Relaxed point defects in Ba15Sc16Ir4O45 (C2/m)

Each is one defect in a periodic cell, named by the atoms that it adds and removes. Nearby atoms may have rearranged, and its site needn't be the most stable one. Unless it was free, the lattice is the bulk crystal's, which may come from another functional.

One interstitial Ir atom (Ba15Ir5O45Sc16, charge +2, atomic moments summing to 1 μB), loosely relaxed in r2SCAN:
81
Lattice="3.3123 0 -7.9162 -9.9647 0 -0.0124 -4.9823 14.3457 -0.0062" pbc="T T T"
O -4.353 1.381 -7.893
Ba -1.649 2.904 -7.867
O -4.163 4.215 -7.89
O -9.144 10.132 -7.896
Ba -6.631 11.444 -7.873
O -9.34 12.965 -7.902
O -1.719 0 -7.806
Sc 0.12 0.001 -6.766
Sc 0.006 5.737 -6.727
Sc -4.976 8.61 -6.733
Ir -5.001 2.861 -6.637
Ir -9.984 11.485 -6.643
Ir -5.141 -0.001 -6.547
Ba -8.228 2.893 -5.897
Ba -3.245 11.452 -5.891
Ba -3.335 5.732 -5.821
Ba -8.317 8.615 -5.822
Ba -2.77 0.002 -5.372
O -5.614 12.889 -5.354
O 1.645 0.001 -5.276
O -0.632 1.459 -5.348
O -3.393 2.807 -5.323
O -5.711 4.227 -5.287
O -0.816 4.375 -5.316
O -8.34 5.723 -5.319
O -0.773 7.142 -5.302
O -5.756 7.204 -5.308
O -3.358 8.624 -5.311
O -5.799 9.972 -5.323
O -10.691 10.119 -5.293
O -8.375 11.543 -5.329
O -5.82 1.492 -5.237
O -10.806 12.853 -5.245
Sc -1.635 2.924 -4.177
Sc -6.643 5.742 -4.165
Sc -1.66 8.604 -4.158
Sc -6.616 11.424 -4.184
Sc -6.707 0 -4.036
Sc 0.081 0.001 -3.872
Sc -9.963 5.766 -3.79
Sc -4.982 8.58 -3.784
Sc -4.973 2.879 -3.711
Sc -9.955 11.468 -3.718
O -0.932 1.501 -2.74
O -5.878 10.091 -2.655
O -5.911 12.846 -2.745
O -8.28 0.002 -2.621
O -5.883 1.383 -2.554
O -3.275 2.858 -2.605
O -5.865 4.332 -2.628
O -0.896 4.256 -2.649
O -8.266 5.727 -2.627
O -5.856 7.111 -2.619
O -10.839 7.235 -2.626
O -3.284 8.619 -2.621
O -10.846 10.015 -2.634
O -8.256 11.49 -2.612
O -10.866 12.963 -2.561
Ba -3.475 -0.001 -2.068
Ba -8.381 2.931 -2.114
Ba -3.309 5.736 -2.098
Ba -8.291 8.611 -2.111
Ba -3.399 11.415 -2.109
Ir -1.691 2.88 -1.311
Ir -6.672 11.467 -1.317
Sc -6.644 5.719 -1.207
Sc -11.626 8.627 -1.215
Sc -6.655 0 -1.135
Ba -0.363 0.002 -0.627
O -2.511 1.471 -0.052
O -9.942 3.061 -0.068
O -4.96 11.281 -0.061
O -7.492 12.876 -0.058
O -2.489 4.27 -0.026
Ba -9.97 5.737 -0.035
O -4.984 5.706 -0.006
O -12.461 7.197 -0.015
O -7.479 7.152 -0.011
O -9.967 8.64 -0.013
Ba -4.988 8.608 -0.029
O -7.474 10.077 -0.034

O in place of one Ba atom (Ba14Ir4O46Sc16, charge -2), loosely relaxed in r2SCAN:
80
Lattice="3.3123 0 -7.9162 -9.9647 0 -0.0124 -4.9823 14.3457 -0.0062" pbc="T T T"
O -4.117 1.461 -7.902
O -6.639 2.483 -7.925
Ba -1.679 2.874 -7.905
O -4.081 4.213 -7.904
O -1.605 5.643 -7.898
O -4.02 7.235 -7.909
O 0.619 7.364 -7.902
O -8.146 4.965 -7.299
Ir -4.985 2.853 -6.651
Sc -5 8.581 -6.745
Ir -9.946 11.508 -6.672
Sc -4.965 14.342 -6.749
Sc 0.052 5.845 -6.628
Ba -8.162 2.851 -5.864
Ba -8.281 8.716 -5.868
Ba -3.27 11.454 -5.866
Ba -3.359 0.022 -5.831
Ba -3.435 5.698 -5.84
O -0.818 1.351 -5.349
O -5.726 1.46 -5.278
O -3.359 2.941 -5.345
O -0.573 4.301 -5.282
O -1.031 7.063 -5.299
O -3.388 8.8 -5.303
O -5.85 9.994 -5.306
O -10.694 10.104 -5.32
O -8.373 11.577 -5.33
O -10.786 12.845 -5.3
O -5.748 12.945 -5.319
O -3.355 14.339 -5.306
O -5.812 4.179 -5.221
O -5.629 7.228 -5.24
O -8.428 6.272 -5.024
Sc -1.611 2.872 -4.203
Sc -6.636 5.795 -4.155
Sc -1.683 8.62 -4.169
Sc -6.639 11.488 -4.176
Sc -6.636 0.009 -4.148
Sc -4.982 8.615 -3.774
Sc -9.972 11.492 -3.781
Sc -4.961 14.329 -3.812
Sc -4.965 2.893 -3.742
Sc -9.936 5.759 -3.674
O -0.831 1.466 -2.69
O -0.927 4.188 -2.666
O -10.756 7.317 -2.655
O -10.893 10.068 -2.654
O -13.233 14.305 -2.651
O -5.877 1.422 -2.61
O -3.207 2.781 -2.646
O -5.655 4.409 -2.579
O -8.185 5.514 -2.614
O -5.926 7.168 -2.608
O -3.265 8.55 -2.647
O -5.84 10.131 -2.643
O -8.24 11.466 -2.622
O -5.854 12.864 -2.646
O -10.781 13.004 -2.636
Ba -3.219 5.743 -2.054
Ba -8.299 8.549 -2.087
Ba -3.358 11.454 -2.097
Ba -8.261 14.342 -2.125
Ba -8.421 2.937 -2.014
Ir -1.626 2.776 -1.308
Ir -6.656 11.479 -1.294
Sc -6.654 0.029 -1.212
Sc -6.653 5.693 -1.173
Sc -11.601 8.598 -1.191
O -2.507 4.102 -0.091
O -12.419 10.161 -0.064
O -2.464 1.395 -0.032
Ba -5.001 8.644 -0.007
O -9.951 8.746 -0.022
O -7.494 10.099 -0.018
O -4.971 11.312 -0.022
Ba -9.951 11.481 -0.049
O -12.49 12.924 -0.042
O -7.445 12.883 -0.01
Ba -4.976 14.245 -0.028
O -9.955 14.323 -0.025

O in place of one Ba atom (Ba14Ir4O46Sc16, charge -4), loosely relaxed in r2SCAN:
80
Lattice="3.3123 0 -7.9162 -9.9647 0 -0.0124 -4.9823 14.3457 -0.0062" pbc="T T T"
O -1.673 0.055 -7.9
O -4.26 1.417 -7.908
O 0.864 1.426 -7.91
O -6.667 3.069 -7.914
O 0.777 4.238 -7.91
Ba -6.647 5.722 -7.906
O -1.688 5.742 -7.922
O -1.72 11.594 -7.857
Ba -1.676 14.179 -7.823
Ba -1.753 8.884 -7.72
Sc -0.029 5.722 -6.717
Sc -4.965 8.713 -6.716
Ir -9.905 11.467 -6.717
Sc -4.952 14.237 -6.739
Ir -5.016 2.837 -6.618
Ba -3.314 0.049 -5.849
Ba -8.258 2.806 -5.839
Ba -3.385 5.709 -5.833
Ba -8.305 8.633 -5.838
O -8.279 11.427 -5.466
O -10.404 13.078 -5.539
O -10.584 9.94 -5.4
O 1.529 0.174 -5.329
O -0.825 1.43 -5.307
O -3.421 2.854 -5.296
O -5.803 4.231 -5.288
O -0.843 4.356 -5.287
O -8.378 5.727 -5.305
O -0.825 7.093 -5.292
O -5.777 7.15 -5.336
O -3.382 8.458 -5.33
O -5.917 9.868 -5.263
O -5.909 13.053 -5.293
O -5.824 1.515 -5.194
O -12.259 11.968 -4.251
Sc -11.818 13.907 -4.276
Sc -1.673 2.857 -4.163
Sc -6.66 5.731 -4.164
Sc -1.694 8.637 -4.184
Sc -6.671 11.474 -4.199
Sc -10.291 11.497 -3.943
Sc -9.988 5.728 -3.776
Sc -5.006 8.591 -3.782
Sc -4.994 14.331 -3.807
Sc -5.034 2.831 -3.724
O -5.939 7.144 -2.658
O -3.285 8.523 -2.653
O -8.217 11.434 -2.707
O -0.861 1.506 -2.644
O -3.251 2.843 -2.607
O -0.909 4.245 -2.619
O -5.791 4.42 -2.634
O -8.283 5.67 -2.625
O -10.838 7.193 -2.638
O -10.819 9.947 -2.64
O -5.851 10.077 -2.617
O -5.886 12.869 -2.634
O -10.588 13.128 -2.578
O -13.252 14.341 -2.64
O -5.861 1.578 -2.395
Ba -3.473 11.427 -2.158
Ba -8.369 2.809 -2.067
Ba -3.32 5.711 -2.094
Ba -8.31 8.71 -2.139
Ba -8.275 14.307 -2.124
Sc -6.632 0.004 -1.258
Ir -1.678 2.846 -1.267
Ir -6.677 11.472 -1.289
Sc -6.667 5.748 -1.206
Sc -11.649 8.61 -1.233
O -7.506 10.054 -0.061
O -12.415 12.851 -0.089
O -7.536 12.886 -0.091
Ba -4.985 2.802 -0.023
O -7.467 4.243 -0.013
O -12.42 7.109 -0.023
O -7.523 7.163 -0.017
O -9.972 8.625 -0.025
O -12.518 9.982 -0.05
Ba -9.95 11.512 -0.048

O in place of one Ba atom (Ba14Ir4O46Sc16, charge -3, atomic moments summing to 0.9 μB), loosely relaxed in r2SCAN:
80
Lattice="3.3123 0 -7.9162 -9.9647 0 -0.0124 -4.9823 14.3457 -0.0062" pbc="T T T"
O -1.669 0.031 -7.903
O -4.255 1.406 -7.911
O 0.86 1.418 -7.909
O -6.666 3.059 -7.918
O 0.782 4.241 -7.915
Ba -6.646 5.714 -7.901
O -1.674 11.576 -7.887
Ba -11.63 14.257 -7.869
Ba -1.734 8.772 -7.753
Sc -0.027 5.713 -6.718
Sc -4.966 8.708 -6.707
Ir -9.945 11.472 -6.743
Sc -4.957 14.245 -6.73
Ir -5.016 2.831 -6.619
Ba -3.322 0.061 -5.829
Ba -8.261 2.818 -5.839
Ba -3.385 5.694 -5.835
Ba -8.312 8.609 -5.843
O -10.449 13.089 -5.604
O -10.628 9.946 -5.442
O -8.37 11.428 -5.437
O 1.519 0.176 -5.321
O -0.835 1.415 -5.307
O -3.423 2.854 -5.296
O -5.802 4.232 -5.294
O -0.838 4.353 -5.286
O -8.38 5.739 -5.302
O -0.827 7.096 -5.297
O -5.785 7.166 -5.33
O -3.396 8.454 -5.318
O -5.924 13.039 -5.275
O -5.83 1.512 -5.194
O -5.942 9.877 -5.243
O -12.264 11.986 -4.288
Sc -11.813 13.949 -4.286
Sc -1.675 2.856 -4.164
Sc -6.659 5.732 -4.164
Sc -1.7 8.621 -4.193
Sc -6.675 11.478 -4.194
Sc -10.345 11.503 -3.963
Sc -9.99 5.727 -3.772
Sc -5.007 8.586 -3.774
Sc -4.996 14.334 -3.799
Sc -5.032 2.835 -3.726
O -10.819 9.962 -2.66
O -0.857 1.498 -2.639
O -3.251 2.844 -2.609
O -0.908 4.242 -2.616
O -5.793 4.421 -2.634
O -8.282 5.679 -2.625
O -10.837 7.204 -2.636
O -5.939 7.153 -2.649
O -3.283 8.542 -2.648
O -5.833 10.101 -2.587
O -8.159 11.438 -2.595
O -5.861 12.847 -2.604
O -10.582 13.12 -2.6
O -13.246 14.321 -2.642
O -5.854 1.57 -2.391
Ba -3.436 11.417 -2.185
Ba -8.367 2.821 -2.072
Ba -3.318 5.7 -2.096
Ba -8.305 8.679 -2.127
Ba -8.268 14.33 -2.144
Sc -6.625 0.006 -1.266
Ir -1.679 2.842 -1.269
Sc -6.67 5.741 -1.203
Sc -11.643 8.607 -1.235
Ir -6.628 11.474 -1.238
Ba -9.935 11.509 -0.076
O -12.409 12.831 -0.084
O -7.515 12.879 -0.081
Ba -4.985 2.815 -0.02
O -7.471 4.24 -0.012
O -5 5.756 -0.006
O -12.425 7.123 -0.024
O -7.526 7.17 -0.012
O -9.968 8.648 -0.026
O -12.515 9.997 -0.034
O -7.473 10.054 -0.048

O in place of one Sc atom (Ba15Ir4O46Sc15, charge -1, atomic moments summing to 1.9 μB), loosely relaxed in r2SCAN:
80
Lattice="3.3123 0 -7.9162 -9.9647 0 -0.0124 -4.9823 14.3457 -0.0062" pbc="T T T"
Ba -1.679 8.635 -7.89
O -4.167 10.111 -7.851
O -1.768 11.574 -7.877
O -9.204 12.909 -7.927
O -4.149 12.916 -7.911
Ba -6.679 11.514 -7.677
Sc 0.005 5.724 -6.761
Sc 0.014 0.055 -6.697
Ir -4.954 2.858 -6.673
Sc -4.994 8.54 -6.744
Ir -10.085 11.524 -6.702
Ba -8.238 2.887 -5.874
Ba -3.347 5.682 -5.853
Ba -8.471 8.661 -5.893
Ba -3.423 11.535 -5.75
Ba -8.282 14.301 -5.814
O -8.547 11.541 -5.492
O -0.787 1.463 -5.352
O -8.345 5.76 -5.355
O -5.684 7.139 -5.368
O -10.841 10.163 -5.379
O 1.665 0.112 -5.333
O -5.704 1.475 -5.308
O -3.375 2.87 -5.348
O -5.764 4.216 -5.313
O -0.808 4.386 -5.323
O -0.82 7.151 -5.349
O -3.408 8.687 -5.311
O -5.884 9.952 -5.313
O -10.835 12.835 -5.318
O -5.691 13.097 -5.322
O -6.832 9.536 -4.263
Sc -6.637 0.021 -4.168
Sc -1.641 2.886 -4.192
Sc -6.629 5.752 -4.208
Sc -1.691 8.634 -4.187
Sc -4.976 2.859 -3.781
Sc -9.955 5.771 -3.814
Sc -5.02 14.284 -3.77
Sc -5.032 8.643 -3.714
Sc -9.866 11.503 -3.741
O -0.862 1.527 -2.68
O -5.837 4.334 -2.654
O -0.869 4.272 -2.659
O -8.249 5.727 -2.668
O -5.8 7.08 -2.65
O -10.815 7.237 -2.665
O -3.234 8.609 -2.658
O -10.778 9.997 -2.719
O -10.755 12.997 -2.665
O -13.209 14.304 -2.681
O -5.865 1.405 -2.629
O -3.252 2.868 -2.633
O -8.258 11.511 -2.303
O -5.77 12.998 -2.325
Ba -3.298 5.731 -2.15
Ba -8.207 8.745 -2.159
Ba -8.358 2.863 -2.128
O -5.584 10.054 -2.135
Ba -3.374 11.502 -2.115
Ba -8.226 14.312 -2.099
Ir -1.668 2.881 -1.316
Sc -6.64 5.718 -1.256
Sc -11.608 8.646 -1.265
Sc -6.639 0 -1.222
Ir -6.61 11.51 -1.2
Ba -9.965 5.7 -0.086
O -7.452 7.18 -0.053
O -2.496 7.164 -0.089
O -12.522 10.126 -0.07
O -4.985 0.009 -0.014
Ba -9.969 0.08 -0.017
O -7.482 1.452 -0.045
O -2.459 1.485 -0.041
Ba -4.974 2.853 -0.042
O -9.951 2.966 -0.04
O -7.482 4.273 -0.044
O -2.481 4.276 -0.029
O -4.98 5.716 -0.034
O -9.973 8.645 -0.032

O in place of one Sc atom (Ba15Ir4O46Sc15, charge -3), loosely relaxed in r2SCAN:
80
Lattice="3.3123 0 -7.9162 -9.9647 0 -0.0124 -4.9823 14.3457 -0.0062" pbc="T T T"
O -4.101 10.035 -7.86
Ba -1.533 2.648 -7.779
Ba -6.513 11.739 -7.699
Ir -4.977 2.893 -6.683
Sc 0.006 5.728 -6.747
Sc -4.988 8.64 -6.717
Ir -9.931 11.474 -6.674
Ba -3.464 0.116 -5.905
Ba -8.293 2.703 -5.927
Ba -3.337 5.693 -5.858
Ba -8.333 8.659 -5.866
Ba -3.095 11.617 -5.928
O -5.756 1.541 -5.311
O -3.393 2.881 -5.337
O -5.745 4.256 -5.32
O -0.877 4.446 -5.338
O -8.344 5.754 -5.345
O -5.741 7.158 -5.342
O -0.768 7.184 -5.342
O -3.375 8.6 -5.314
O -5.923 9.876 -5.268
O -10.77 10.11 -5.337
O -8.402 11.345 -5.272
O -10.658 12.882 -5.31
O 1.737 0.091 -5.231
O -0.69 1.595 -5.241
O -5.208 12.521 -5.075
O -6.469 13.26 -5.082
Sc -6.643 5.727 -4.188
Sc -1.666 8.621 -4.177
Sc -6.61 0.029 -4.142
Sc -1.638 2.915 -4.14
Sc 0.048 0.086 -4.015
Sc -6.671 11.404 -4.024
Sc -4.979 2.873 -3.771
Sc -9.95 5.785 -3.824
Sc -4.976 8.573 -3.797
Sc -9.962 11.482 -3.765
O -5.871 1.413 -2.658
O -0.833 4.326 -2.691
O -5.845 4.364 -2.668
O -8.246 5.782 -2.661
O -5.839 7.108 -2.653
O -10.813 7.249 -2.663
O -10.832 9.985 -2.691
O -10.868 12.946 -2.662
O -8.305 0.022 -2.637
O -0.859 1.523 -2.626
O -3.266 2.906 -2.616
O -3.268 8.573 -2.64
O -5.813 10.015 -2.619
O -5.865 12.836 -2.553
O -8.266 11.393 -2.542
Ba -8.348 2.863 -2.157
Ba -3.389 11.563 -2.171
Ba -3.287 5.708 -2.123
Ba -8.291 8.646 -2.088
Ba -8.232 14.33 -1.964
Ir -1.652 2.933 -1.327
Ir -6.625 11.427 -1.26
Sc -6.686 0 -1.225
Sc -6.632 5.706 -1.229
Sc -11.62 8.674 -1.237
O -5.077 0.036 -0.11
Ba -0.149 0.054 -0.143
O -7.558 1.485 -0.076
O -2.404 1.538 -0.11
O -9.92 3.054 -0.091
O -12.432 7.183 -0.056
Ba -4.975 8.667 -0.05
O -12.517 10.064 -0.066
O -4.889 11.675 -0.095
O -7.406 12.823 -0.059
O -7.457 4.28 -0.043
O -2.488 4.31 -0.023
Ba -9.961 5.703 -0.014
O -4.97 5.808 -0.04
O -7.48 7.169 -0.029
O -9.958 8.645 -0.032
O -12.44 12.865 -0.028

O in place of one Sc atom (Ba15Ir4O46Sc15, charge -2, atomic moments summing to 0.9 μB), loosely relaxed in r2SCAN:
80
Lattice="3.3123 0 -7.9162 -9.9647 0 -0.0124 -4.9823 14.3457 -0.0062" pbc="T T T"
Ba -1.675 8.684 -7.881
O -4.153 10.107 -7.832
Ba -6.683 11.514 -7.649
Sc 0.006 5.725 -6.755
Sc 0.013 0.048 -6.709
Ir -4.959 2.859 -6.674
Sc -4.987 8.548 -6.731
Ir -10.063 11.513 -6.694
Ba -8.235 2.885 -5.874
Ba -3.341 5.684 -5.852
Ba -8.502 8.693 -5.89
Ba -3.364 11.549 -5.782
Ba -8.298 14.255 -5.819
O -0.786 1.463 -5.355
O -3.377 2.865 -5.351
O -5.666 7.116 -5.373
O -10.847 10.135 -5.368
O -8.526 11.519 -5.418
O 1.669 0.11 -5.348
O -5.706 1.48 -5.309
O -5.765 4.212 -5.306
O -0.801 4.376 -5.324
O -8.343 5.761 -5.349
O -0.827 7.133 -5.335
O -3.408 8.69 -5.297
O -5.875 9.938 -5.286
O -10.824 12.847 -5.328
O -5.69 13.092 -5.347
O -6.834 9.484 -4.262
Sc -6.638 0.018 -4.171
Sc -1.643 2.878 -4.196
Sc -6.625 5.751 -4.206
Sc -1.691 8.631 -4.174
Sc -4.972 2.856 -3.779
Sc -9.948 5.766 -3.806
Sc -5.029 14.276 -3.778
Sc -5.021 8.645 -3.692
Sc -9.879 11.496 -3.746
O -0.86 1.536 -2.686
O -0.876 4.273 -2.662
O -8.244 5.707 -2.662
O -5.801 7.066 -2.65
O -10.816 9.985 -2.709
O -10.783 13.016 -2.673
O -13.22 14.332 -2.69
O -5.872 1.419 -2.632
O -3.25 2.859 -2.632
O -5.825 4.334 -2.647
O -10.786 7.227 -2.647
O -3.224 8.541 -2.646
O -5.793 13.004 -2.374
O -8.349 11.498 -2.331
Ba -8.359 2.867 -2.131
Ba -3.296 5.737 -2.142
Ba -8.196 8.797 -2.148
O -5.54 10.033 -2.142
Ba -3.394 11.517 -2.122
Ba -8.231 14.263 -2.106
Ir -1.664 2.881 -1.315
Sc -6.637 5.725 -1.252
Sc -11.604 8.655 -1.256
Ir -6.64 11.507 -1.231
Sc -11.626 14.34 -1.232
O -7.496 1.456 -0.051
Ba -9.962 5.73 -0.084
O -2.486 7.156 -0.075
O -12.518 10.117 -0.082
O -4.99 0.036 -0.019
Ba -9.97 0.051 -0.035
O -2.45 1.485 -0.042
Ba -4.975 2.843 -0.046
O -9.95 3.037 -0.042
O -7.472 4.274 -0.039
O -2.486 4.274 -0.027
O -4.978 5.721 -0.029
O -7.45 7.18 -0.046
O -9.969 8.653 -0.015
O -5.059 11.696 -0.018
O -12.489 12.911 -0.026
O -7.502 12.914 -0.009

O in place of one Ir atom (Ba15Ir3O46Sc16, charge -1), loosely relaxed in r2SCAN:
80
Lattice="3.3123 0 -7.9162 -9.9647 0 -0.0124 -4.9823 14.3457 -0.0062" pbc="T T T"
O -1.645 0.075 -7.867
O -4.204 1.434 -7.922
O 0.851 1.453 -7.901
Ba -6.65 5.717 -7.878
Ba -1.66 2.856 -7.843
Ba -1.581 8.693 -7.846
O -10.01 12.729 -7.064
Ir -4.974 2.836 -6.656
Sc 0.015 5.729 -6.717
Sc -4.989 8.611 -6.733
Sc -4.971 14.323 -6.707
Ba -8.445 8.905 -5.911
Ba -8.249 2.875 -5.845
Ba -3.336 5.719 -5.834
Ba -3.149 11.413 -5.844
Ba -8.395 14.209 -5.833
O 1.567 0.213 -5.259
O -0.882 1.323 -5.286
O -5.726 1.464 -5.292
O -3.401 2.872 -5.339
O -5.789 4.205 -5.317
O -0.774 4.266 -5.315
O -8.344 5.73 -5.314
O -0.859 7.028 -5.32
O -5.687 7.149 -5.319
O -3.382 8.64 -5.334
O -5.854 9.928 -5.286
O -10.752 9.955 -5.227
O -5.62 12.914 -5.249
O -8.305 11.639 -5.042
O -11.198 12.732 -4.925
Sc -1.659 2.827 -4.174
Sc -6.64 5.741 -4.171
Sc -1.673 8.546 -4.155
Sc -6.72 0.048 -4.108
Sc -6.579 11.463 -4.141
Sc -10.034 11.44 -3.908
Sc -4.978 2.88 -3.773
Sc -9.95 5.692 -3.793
Sc -4.993 8.575 -3.782
Sc -4.971 14.34 -3.787
O -5.757 4.397 -2.656
O -5.947 7.145 -2.65
O -10.747 7.164 -2.658
O -3.298 8.446 -2.654
O -5.898 1.495 -2.606
O -0.832 1.499 -2.622
O -3.237 2.803 -2.604
O -0.901 4.208 -2.637
O -8.247 5.622 -2.635
O -10.862 9.985 -2.608
O -5.832 10.104 -2.587
O -5.943 12.886 -2.56
O -13.256 14.293 -2.601
O -8.283 11.327 -2.438
O -10.629 13.047 -2.448
Ba -8.348 2.889 -2.1
Ba -3.284 5.692 -2.101
Ba -8.306 8.583 -2.144
Ba -3.291 11.411 -2.051
Ba -8.293 14.341 -2.096
Ir -1.667 2.843 -1.274
Ir -6.679 11.473 -1.278
Sc -6.565 0.079 -1.235
Sc -6.634 5.729 -1.211
Sc -11.606 8.564 -1.245
O -12.464 9.943 -0.156
O -5.138 11.357 -0.185
O -12.285 12.849 -0.162
Ba -0.032 0.05 -0.121
O -7.461 10.053 -0.065
Ba -9.99 11.433 -0.148
O -9.956 2.963 -0.021
O -7.46 4.239 -0.014
O -2.491 4.23 -0.007
O -4.971 5.71 -0.018
O -12.42 7.1 -0.021
O -7.479 7.143 -0.014
O -9.936 8.586 -0.024
O -7.453 12.882 -0.022

O in place of one Ir atom (Ba15Ir3O46Sc16, charge -2, atomic moments summing to 0.9 μB), loosely relaxed in r2SCAN:
80
Lattice="3.3123 0 -7.9162 -9.9647 0 -0.0124 -4.9823 14.3457 -0.0062" pbc="T T T"
O -1.631 0.093 -7.873
O -4.203 1.433 -7.924
O 0.866 1.441 -7.896
Ba -6.65 5.714 -7.871
Ba -1.659 2.847 -7.832
Ba -1.586 8.71 -7.846
O -9.995 12.798 -7.027
Sc 0.016 5.724 -6.716
Sc -4.992 8.614 -6.73
Sc -4.962 14.32 -6.711
Ir -4.968 2.837 -6.648
Ba -8.231 2.863 -5.851
Ba -8.435 8.912 -5.899
Ba -3.146 11.42 -5.865
Ba -3.339 5.712 -5.822
Ba -8.381 14.205 -5.826
O 1.573 0.2 -5.259
O -0.863 1.33 -5.291
O -5.721 1.459 -5.279
O -3.384 2.878 -5.329
O -5.785 4.215 -5.306
O -0.765 4.266 -5.318
O -8.344 5.734 -5.311
O -0.867 7.025 -5.32
O -5.685 7.146 -5.317
O -3.381 8.642 -5.332
O -5.854 9.923 -5.282
O -5.629 12.915 -5.253
O -10.746 9.946 -5.229
O -8.301 11.609 -5.085
O -11.21 12.719 -4.904
Sc -1.659 2.824 -4.169
Sc -6.638 5.739 -4.166
Sc -1.672 8.547 -4.154
Sc -6.717 0.045 -4.101
Sc -6.602 11.461 -4.132
Sc -10.017 11.439 -3.913
Sc -4.974 2.877 -3.778
Sc -9.954 5.692 -3.795
Sc -4.998 8.574 -3.781
Sc -4.973 14.334 -3.794
O -5.754 4.401 -2.65
O -10.746 7.167 -2.657
O -3.3 8.434 -2.654
O -5.907 1.501 -2.603
O -0.835 1.492 -2.629
O -3.248 2.793 -2.615
O -0.908 4.217 -2.644
O -8.251 5.618 -2.635
O -5.954 7.146 -2.648
O -10.877 9.988 -2.611
O -5.837 10.086 -2.59
O -5.943 12.886 -2.572
O -13.257 14.293 -2.601
O -8.305 11.332 -2.492
O -10.625 13.053 -2.44
Ba -8.308 8.589 -2.158
Ba -8.358 2.883 -2.089
Ba -3.287 5.679 -2.108
Ba -8.288 14.339 -2.105
Ba -3.309 11.434 -2.028
Ir -1.67 2.841 -1.279
Ir -6.692 11.455 -1.284
Sc -6.564 0.086 -1.226
Sc -6.636 5.723 -1.21
Sc -11.611 8.565 -1.247
O -12.465 9.94 -0.152
Ba -9.984 11.445 -0.17
O -5.138 11.363 -0.181
Ba -0.023 0.025 -0.132
O -7.475 10.033 -0.064
O -12.267 12.866 -0.15
O -9.955 3.004 -0.022
O -7.453 4.245 -0.011
O -2.496 4.235 -0.005
O -4.972 5.714 -0.015
O -12.421 7.1 -0.021
O -7.482 7.141 -0.011
O -9.94 8.585 -0.027
O -7.467 12.875 -0.023

Ba in place of one O atom (Ba16Ir4O44Sc16, charge +2), loosely relaxed in r2SCAN:
80
Lattice="3.3123 0 -7.9162 -9.9647 0 -0.0124 -4.9823 14.3457 -0.0062" pbc="T T T"
Ba -6.672 0.028 -7.883
O -4.147 1.46 -7.893
O 0.77 1.459 -7.865
O -6.67 2.904 -7.886
Ba -1.688 2.878 -7.879
O -4.181 4.254 -7.886
O 0.802 4.253 -7.87
Ba -6.677 5.631 -7.885
O -1.688 5.721 -7.876
O -9.09 7.156 -7.866
O -4.254 7.153 -7.898
Ba -1.695 8.623 -7.879
O -6.673 8.922 -7.882
O -9.224 10.048 -7.89
O -4.123 10.056 -7.88
O -1.691 11.514 -7.878
O -9.214 12.903 -7.895
O -4.133 12.901 -7.879
O -6.67 14.086 -7.885
Sc -0.032 5.676 -6.679
Sc -5.027 8.616 -6.683
Ir -10.035 11.481 -6.673
Sc -5.017 14.339 -6.679
Ir -4.993 2.874 -6.609
Ba -7.263 11.492 -6.551
Ba -3.488 0.173 -5.762
Ba -8.279 2.865 -5.807
Ba -3.381 5.701 -5.799
Ba -3.354 11.479 -5.82
Ba -8.43 8.436 -5.748
O -10.926 10.011 -5.476
O -10.918 12.95 -5.469
O -0.933 1.337 -5.295
O -3.427 2.881 -5.268
O -5.787 4.246 -5.279
O -0.822 4.32 -5.261
O -8.386 5.72 -5.261
O -5.891 7.24 -5.299
O -3.438 8.521 -5.257
O 1.551 0.077 -5.245
O -5.817 1.541 -5.233
O -0.823 7.072 -5.244
O -5.753 9.995 -5.079
O -5.718 12.94 -5.089
Sc -6.701 0.05 -4.124
Sc -1.679 2.877 -4.134
Sc -6.668 5.713 -4.13
Sc -1.719 8.541 -4.131
Sc -10.314 11.473 -4.136
O -8.326 11.481 -3.926
Sc 0.013 0.054 -3.719
Sc -5.011 2.877 -3.708
Sc -9.986 5.712 -3.724
Sc -4.97 8.538 -3.709
Sc -6.34 11.476 -3.71
O -10.902 9.991 -2.771
O -10.943 12.939 -2.762
O -8.239 0.088 -2.597
O -5.753 1.333 -2.55
O -0.877 1.54 -2.609
O -3.264 2.885 -2.574
O -0.902 4.245 -2.562
O -5.872 4.318 -2.58
O -8.266 5.725 -2.591
O -5.866 7.071 -2.596
O -10.764 7.238 -2.558
O -3.253 8.518 -2.584
O -5.722 10.012 -2.378
O -5.724 12.951 -2.384
Ba -3.204 0.181 -2.082
Ba -8.229 8.439 -2.098
Ba -8.379 2.863 -2.048
Ba -3.307 5.705 -2.036
Ba -3.325 11.475 -2.021
Ba -9.408 11.486 -1.308
Ir -1.698 2.873 -1.232
Sc -6.654 5.677 -1.16
Sc -11.627 8.613 -1.173
Ir -6.621 11.481 -1.187
Sc -11.636 14.338 -1.174
